Relaxed structures from a DFT study of Mo(PF3)6 adsorbed on Si-terminated Mo3Si(110)

They can include metastable forms and reference structures, such as a clean host or a free molecule. Learned potentials proposed many of the starting structures, and made any amorphous part.

A slab (F18Mo73P6Si36), relaxed in rev-vdW-DF2 with the first 48 atoms held:
133
Lattice="14.6733 0 0 -4.8911 13.8341 0 0 0 27.5" pbc="T T F"
Si 7.337 0 6
Si 3.261 1.153 6
Si -0.815 2.306 6
Si 9.782 3.459 6
Si 5.706 4.611 6
Si 1.63 5.764 6
Si -2.446 6.917 6
Si 8.152 8.07 6
Si 4.076 9.223 6
Si 0 10.376 6
Si -4.076 11.528 6
Si 6.522 12.681 6
Mo 0.815 0.288 6.865
Mo 9.782 0.865 6.865
Mo 7.337 2.594 6.865
Mo 1.63 3.17 6.865
Mo -0.815 4.9 6.865
Mo 8.152 5.476 6.865
Mo 5.706 7.205 6.865
Mo 0 7.782 6.865
Mo -2.446 9.511 6.865
Mo 6.521 10.087 6.865
Mo 4.076 11.817 6.865
Mo -1.63 12.393 6.865
Mo 5.299 0.576 7.729
Mo 12.635 0.576 7.729
Mo 4.484 2.882 7.729
Mo 11.82 2.882 7.729
Mo 3.668 5.188 7.729
Mo 11.005 5.188 7.729
Mo 2.853 7.493 7.729
Mo 10.19 7.493 7.729
Mo 2.038 9.799 7.729
Mo 9.375 9.799 7.729
Mo 1.223 12.105 7.729
Mo 8.559 12.105 7.729
Mo 8.152 0.288 8.594
Mo 2.446 0.865 8.594
Mo 0 2.594 8.594
Mo 8.967 3.17 8.594
Mo 6.522 4.9 8.594
Mo 0.815 5.476 8.594
Mo -1.63 7.205 8.594
Mo 7.337 7.782 8.594
Mo 4.891 9.511 8.594
Mo -0.815 10.087 8.594
Mo -3.261 11.817 8.594
Mo 5.706 12.393 8.594
Si 0.014 0.005 9.435
Si 10.582 1.147 9.436
Si 6.536 2.311 9.437
Si 2.431 3.454 9.438
Si -1.615 4.616 9.436
Si 8.952 5.759 9.436
Si 4.907 6.922 9.436
Si 0.8 8.065 9.436
Si -3.245 9.227 9.436
Si 7.32 10.37 9.436
Si 3.276 11.533 9.436
Si -0.83 12.676 9.436
Mo 4.171 1.476 10.318
Mo 12.946 1.982 10.317
Mo 10.694 3.781 10.318
Mo 4.794 4.289 10.319
Mo 2.541 6.086 10.318
Mo 11.316 6.594 10.318
Mo 9.064 8.392 10.318
Mo 3.164 8.9 10.318
Mo 0.911 10.698 10.319
Mo 9.684 11.204 10.315
Mo 7.433 13.004 10.319
Mo 1.534 13.51 10.318
Mo 1.22 1.728 11.161
Mo 8.56 1.729 11.162
Mo 0.407 4.035 11.163
Mo 7.745 4.035 11.162
Mo -0.409 6.341 11.162
Mo 6.929 6.341 11.162
Mo -1.223 8.646 11.163
Mo 6.114 8.646 11.162
Mo -2.038 10.952 11.16
Mo 5.299 10.952 11.163
Mo -2.856 13.256 11.157
Mo 4.484 13.258 11.162
Mo 11.341 1.415 12.11
Mo 5.782 2.044 12.107
Mo 3.19 3.723 12.114
Mo 12.3 4.349 12.111
Mo 9.709 6.026 12.11
Mo 4.149 6.655 12.108
Mo 1.558 8.334 12.111
Mo 10.67 8.958 12.11
Mo 8.079 10.637 12.11
Mo 2.518 11.266 12.11
Mo -0.071 12.943 12.11
Mo 9.04 13.571 12.112
Si 3.337 1.176 12.681
Si 13.78 2.279 12.685
Si 9.861 3.486 12.688
Si 5.629 4.584 12.689
Si 1.707 5.796 12.685
Si 12.15 6.889 12.689
Si 8.23 8.098 12.688
Si 3.998 9.195 12.688
Si 0.077 10.404 12.69
Si 10.519 11.496 12.679
Si 6.601 12.709 12.69
Si 2.368 13.806 12.688
F 3.024 3.582 15.36
F -2.42 12.67 15.361
F 0.469 0.132 15.463
F 0.736 2.995 15.673
F 5.423 2.056 15.882
F 0.245 13.523 15.918
P -3.256 13.491 16.416
P 2.074 3.049 16.506
P 4.825 0.941 16.823
F -4.013 12.268 17.07
F 1.819 4.438 17.215
F 6.069 0.806 17.793
Mo 2.705 1.205 17.86
F -1.025 11.903 18.516
F 4.674 3.867 18.667
F 14.169 0.448 18.846
F -0.142 2.796 18.938
P 0.688 1.459 19.064
P -1.636 13.182 19.216
P 3.731 2.771 19.306
F -2.78 12.453 20.024
F 2.828 3.743 20.162
F -0.59 13.303 20.387
F 4.697 2.306 20.459
F 0.741 1.39 20.64

A slab (F18Mo73P6Si36), relaxed in rev-vdW-DF2 with the first 48 atoms held:
133
Lattice="14.6733 0 0 -4.8911 13.8341 0 0 0 27.5" pbc="T T F"
Si 7.337 0 6
Si 3.261 1.153 6
Si -0.815 2.306 6
Si 9.782 3.459 6
Si 5.706 4.611 6
Si 1.63 5.764 6
Si -2.446 6.917 6
Si 8.152 8.07 6
Si 4.076 9.223 6
Si 0 10.376 6
Si -4.076 11.528 6
Si 6.522 12.681 6
Mo 0.815 0.288 6.865
Mo 9.782 0.865 6.865
Mo 7.337 2.594 6.865
Mo 1.63 3.17 6.865
Mo -0.815 4.9 6.865
Mo 8.152 5.476 6.865
Mo 5.706 7.205 6.865
Mo 0 7.782 6.865
Mo -2.446 9.511 6.865
Mo 6.521 10.087 6.865
Mo 4.076 11.817 6.865
Mo -1.63 12.393 6.865
Mo 5.299 0.576 7.729
Mo 12.635 0.576 7.729
Mo 4.484 2.882 7.729
Mo 11.82 2.882 7.729
Mo 3.668 5.188 7.729
Mo 11.005 5.188 7.729
Mo 2.853 7.493 7.729
Mo 10.19 7.493 7.729
Mo 2.038 9.799 7.729
Mo 9.375 9.799 7.729
Mo 1.223 12.105 7.729
Mo 8.559 12.105 7.729
Mo 8.152 0.288 8.594
Mo 2.446 0.865 8.594
Mo 0 2.594 8.594
Mo 8.967 3.17 8.594
Mo 6.522 4.9 8.594
Mo 0.815 5.476 8.594
Mo -1.63 7.205 8.594
Mo 7.337 7.782 8.594
Mo 4.891 9.511 8.594
Mo -0.815 10.087 8.594
Mo -3.261 11.817 8.594
Mo 5.706 12.393 8.594
Si 0.015 0.005 9.436
Si 10.581 1.148 9.436
Si 6.537 2.311 9.436
Si 2.431 3.454 9.438
Si -1.616 4.616 9.435
Si 8.951 5.759 9.436
Si 4.906 6.922 9.437
Si 0.8 8.065 9.436
Si -3.245 9.228 9.436
Si 7.321 10.371 9.436
Si 3.276 11.533 9.436
Si -0.831 12.676 9.436
Mo 4.172 1.476 10.317
Mo 12.946 1.982 10.317
Mo 10.694 3.782 10.319
Mo 4.795 4.287 10.319
Mo 2.541 6.086 10.318
Mo 11.315 6.594 10.316
Mo 9.063 8.393 10.318
Mo 3.164 8.9 10.318
Mo 0.911 10.698 10.319
Mo 9.686 11.205 10.318
Mo 7.433 13.004 10.318
Mo 1.534 13.511 10.318
Mo 1.222 1.729 11.161
Mo 8.56 1.729 11.163
Mo 0.405 4.034 11.162
Mo 7.745 4.035 11.162
Mo -0.411 6.34 11.157
Mo 6.929 6.341 11.162
Mo -1.223 8.646 11.161
Mo 6.115 8.647 11.161
Mo -2.038 10.952 11.162
Mo 5.299 10.952 11.163
Mo -2.854 13.257 11.162
Mo 4.484 13.257 11.162
Mo 11.341 1.415 12.11
Mo 5.78 2.043 12.108
Mo 3.191 3.72 12.115
Mo 12.3 4.35 12.112
Mo 9.709 6.027 12.11
Mo 4.152 6.655 12.107
Mo 1.559 8.333 12.11
Mo 10.669 8.961 12.111
Mo 8.079 10.638 12.11
Mo 2.518 11.266 12.11
Mo -0.071 12.942 12.111
Mo 9.039 13.571 12.111
Si 3.34 1.175 12.684
Si 13.78 2.276 12.684
Si 9.861 3.487 12.69
Si 5.629 4.583 12.689
Si 1.705 5.793 12.681
Si 12.148 6.892 12.681
Si 8.23 8.098 12.688
Si 3.998 9.194 12.689
Si 0.078 10.402 12.69
Si 10.519 11.501 12.689
Si 6.6 12.709 12.688
Si 2.368 13.806 12.688
F 2.987 3.639 15.335
F -0.365 7.01 15.379
F -1.165 4.764 15.472
F 0.826 2.676 15.625
F 3.925 6.295 15.894
F 2.254 7.991 16.001
P -0.525 5.845 16.429
P 1.91 3.443 16.476
P 2.782 6.783 16.865
F -1.866 6.352 17.092
F 2.57 2.177 17.154
Mo 1.267 5.253 17.868
F 3.696 7.619 17.851
F 0.12 8.384 18.568
F 4.472 4.441 18.715
F -0.08 2.232 18.793
F 12.93 3.929 18.878
P -0.179 3.79 19.03
P 3.021 4.611 19.32
P 0.568 7.033 19.258
F 2.936 3.218 20.059
F -0.691 6.846 20.191
F 1.539 7.657 20.329
F -0.12 3.77 20.607
F 3.41 5.49 20.568

A slab (F18Mo73P6Si36), relaxed in rev-vdW-DF2 with the first 48 atoms held:
133
Lattice="14.6733 0 0 -4.8911 13.8341 0 0 0 27.5" pbc="T T F"
Si 7.337 0 6
Si 3.261 1.153 6
Si -0.815 2.306 6
Si 9.782 3.459 6
Si 5.706 4.611 6
Si 1.63 5.764 6
Si -2.446 6.917 6
Si 8.152 8.07 6
Si 4.076 9.223 6
Si 0 10.376 6
Si -4.076 11.528 6
Si 6.522 12.681 6
Mo 0.815 0.288 6.865
Mo 9.782 0.865 6.865
Mo 7.337 2.594 6.865
Mo 1.63 3.17 6.865
Mo -0.815 4.9 6.865
Mo 8.152 5.476 6.865
Mo 5.706 7.205 6.865
Mo 0 7.782 6.865
Mo -2.446 9.511 6.865
Mo 6.521 10.087 6.865
Mo 4.076 11.817 6.865
Mo -1.63 12.393 6.865
Mo 5.299 0.576 7.729
Mo 12.635 0.576 7.729
Mo 4.484 2.882 7.729
Mo 11.82 2.882 7.729
Mo 3.668 5.188 7.729
Mo 11.005 5.188 7.729
Mo 2.853 7.493 7.729
Mo 10.19 7.493 7.729
Mo 2.038 9.799 7.729
Mo 9.375 9.799 7.729
Mo 1.223 12.105 7.729
Mo 8.559 12.105 7.729
Mo 8.152 0.288 8.594
Mo 2.446 0.865 8.594
Mo 0 2.594 8.594
Mo 8.967 3.17 8.594
Mo 6.522 4.9 8.594
Mo 0.815 5.476 8.594
Mo -1.63 7.205 8.594
Mo 7.337 7.782 8.594
Mo 4.891 9.511 8.594
Mo -0.815 10.087 8.594
Mo -3.261 11.817 8.594
Mo 5.706 12.393 8.594
Si 0.016 0.005 9.436
Si 10.582 1.148 9.436
Si 6.537 2.311 9.436
Si 2.429 3.453 9.436
Si -1.615 4.616 9.436
Si 8.952 5.759 9.437
Si 4.905 6.922 9.435
Si 0.8 8.065 9.436
Si -3.245 9.228 9.437
Si 7.322 10.371 9.436
Si 3.276 11.534 9.436
Si -0.831 12.676 9.436
Mo 4.172 1.476 10.318
Mo 12.947 1.983 10.318
Mo 10.693 3.781 10.318
Mo 4.794 4.288 10.317
Mo 2.542 6.087 10.319
Mo 11.317 6.593 10.317
Mo 9.063 8.393 10.318
Mo 3.164 8.9 10.318
Mo 0.912 10.699 10.318
Mo 9.686 11.206 10.318
Mo 7.433 13.005 10.318
Mo 1.534 13.511 10.318
Mo 1.223 1.729 11.162
Mo 8.559 1.729 11.163
Mo 0.408 4.035 11.163
Mo 7.744 4.034 11.162
Mo -0.406 6.341 11.161
Mo 6.927 6.339 11.16
Mo -1.222 8.647 11.162
Mo 6.112 8.646 11.158
Mo -2.038 10.952 11.162
Mo 5.298 10.952 11.161
Mo -2.853 13.258 11.163
Mo 4.483 13.258 11.162
Mo 11.341 1.416 12.111
Mo 5.779 2.042 12.111
Mo 3.189 3.721 12.111
Mo 12.301 4.349 12.109
Mo 9.712 6.026 12.111
Mo 4.149 6.655 12.111
Mo 1.559 8.333 12.111
Mo 10.672 8.96 12.109
Mo 8.078 10.638 12.107
Mo 2.518 11.266 12.111
Mo -0.073 12.943 12.11
Mo 9.039 13.572 12.111
Si 3.339 1.181 12.688
Si 13.78 2.278 12.688
Si 9.86 3.486 12.689
Si 5.629 4.582 12.684
Si 1.709 5.792 12.689
Si 12.153 6.889 12.684
Si 8.227 8.094 12.68
Si 4 9.197 12.687
Si 0.078 10.403 12.689
Si 10.518 11.5 12.689
Si 6.598 12.711 12.686
Si 2.368 13.806 12.689
F 6.84 10.033 15.273
F 5.605 7.42 15.462
F 7.162 5.619 15.581
F 9.906 6.333 15.614
F 10.687 8.583 15.792
F 8.908 10.86 16.119
P 6.573 6.747 16.511
P 7.655 10.048 16.626
P 9.941 7.504 16.671
F 5.489 5.859 17.246
F 6.89 11.25 17.309
F 11.197 6.999 17.485
Mo 7.983 8.064 17.889
F 4.746 9.052 18.295
F 8.734 4.778 18.391
P 6.04 8.648 19.108
P 8.398 6.117 19.162
F 10.846 9.224 19.421
P 9.272 9.322 19.42
F 9.157 10.896 19.428
F 7.314 5.529 20.142
F 5.361 7.628 20.096
F 6.077 9.893 20.078
F 9.621 6.096 20.16
F 9.042 9.085 20.964

A slab (F18Mo73P6Si36), relaxed in rev-vdW-DF2 with the first 48 atoms held:
133
Lattice="14.6733 0 0 -4.8911 13.8341 0 0 0 27.5" pbc="T T F"
Si 7.337 0 6
Si 3.261 1.153 6
Si -0.815 2.306 6
Si 9.782 3.459 6
Si 5.706 4.611 6
Si 1.63 5.764 6
Si -2.446 6.917 6
Si 8.152 8.07 6
Si 4.076 9.223 6
Si 0 10.376 6
Si -4.076 11.528 6
Si 6.522 12.681 6
Mo 0.815 0.288 6.865
Mo 9.782 0.865 6.865
Mo 7.337 2.594 6.865
Mo 1.63 3.17 6.865
Mo -0.815 4.9 6.865
Mo 8.152 5.476 6.865
Mo 5.706 7.205 6.865
Mo 0 7.782 6.865
Mo -2.446 9.511 6.865
Mo 6.521 10.087 6.865
Mo 4.076 11.817 6.865
Mo -1.63 12.393 6.865
Mo 5.299 0.576 7.729
Mo 12.635 0.576 7.729
Mo 4.484 2.882 7.729
Mo 11.82 2.882 7.729
Mo 3.668 5.188 7.729
Mo 11.005 5.188 7.729
Mo 2.853 7.493 7.729
Mo 10.19 7.493 7.729
Mo 2.038 9.799 7.729
Mo 9.375 9.799 7.729
Mo 1.223 12.105 7.729
Mo 8.559 12.105 7.729
Mo 8.152 0.288 8.594
Mo 2.446 0.865 8.594
Mo 0 2.594 8.594
Mo 8.967 3.17 8.594
Mo 6.522 4.9 8.594
Mo 0.815 5.476 8.594
Mo -1.63 7.205 8.594
Mo 7.337 7.782 8.594
Mo 4.891 9.511 8.594
Mo -0.815 10.087 8.594
Mo -3.261 11.817 8.594
Mo 5.706 12.393 8.594
Si 0.015 0.005 9.436
Si 10.582 1.148 9.436
Si 6.537 2.311 9.436
Si 2.43 3.453 9.436
Si -1.615 4.617 9.436
Si 8.951 5.759 9.436
Si 4.907 6.923 9.437
Si 0.8 8.065 9.437
Si -3.246 9.227 9.435
Si 7.321 10.37 9.436
Si 3.276 11.533 9.437
Si -0.831 12.676 9.437
Mo 4.171 1.476 10.318
Mo 12.947 1.982 10.318
Mo 10.694 3.782 10.318
Mo 4.795 4.289 10.318
Mo 2.541 6.087 10.317
Mo 11.316 6.594 10.318
Mo 9.063 8.393 10.319
Mo 3.165 8.9 10.319
Mo 0.912 10.698 10.317
Mo 9.685 11.205 10.318
Mo 7.433 13.004 10.319
Mo 1.534 13.512 10.317
Mo 1.222 1.729 11.162
Mo 8.56 1.73 11.162
Mo 0.407 4.034 11.162
Mo 7.745 4.036 11.162
Mo -0.408 6.34 11.162
Mo 6.93 6.341 11.163
Mo -1.225 8.645 11.159
Mo 6.115 8.646 11.162
Mo -2.041 10.952 11.158
Mo 5.299 10.952 11.163
Mo -2.855 13.257 11.163
Mo 4.484 13.258 11.162
Mo 11.34 1.415 12.11
Mo 5.779 2.045 12.109
Mo 3.189 3.721 12.11
Mo 12.3 4.349 12.111
Mo 9.71 6.027 12.111
Mo 4.149 6.654 12.109
Mo 1.558 8.332 12.112
Mo 10.671 8.96 12.11
Mo 8.08 10.638 12.111
Mo 2.52 11.268 12.109
Mo -0.071 12.946 12.11
Mo 9.04 13.572 12.111
Si 3.338 1.182 12.688
Si 13.78 2.278 12.689
Si 9.86 3.487 12.688
Si 5.629 4.584 12.688
Si 1.71 5.788 12.685
Si 12.15 6.889 12.687
Si 8.231 8.098 12.689
Si 3.997 9.193 12.689
Si 0.075 10.404 12.675
Si 10.52 11.5 12.688
Si 6.599 12.709 12.689
Si 2.367 13.81 12.685
F 1.004 8.097 15.38
F -1.35 8.462 15.54
F -2.04 11.253 15.531
F 2.452 11.543 15.502
F -0.207 12.781 15.551
P -0.077 8.476 16.473
F 3.314 9.58 16.533
P -0.952 11.795 16.535
P 2.361 10.788 16.886
F -0.256 7.034 17.085
F -1.857 12.873 17.254
F 3.414 11.665 17.67
Mo 0.281 10.317 17.927
F -3.112 10.252 18.489
F 1.136 13.523 18.716
P -1.723 9.737 19.037
F 1.794 7.454 19.114
F -2.103 8.21 19.171
P 1.477 8.961 19.448
P 0.608 12.177 19.351
F 2.936 9.394 19.868
F -0.613 12.78 20.144
F -1.925 10.135 20.548
F 1.626 12.095 20.554
F 0.896 8.742 20.901
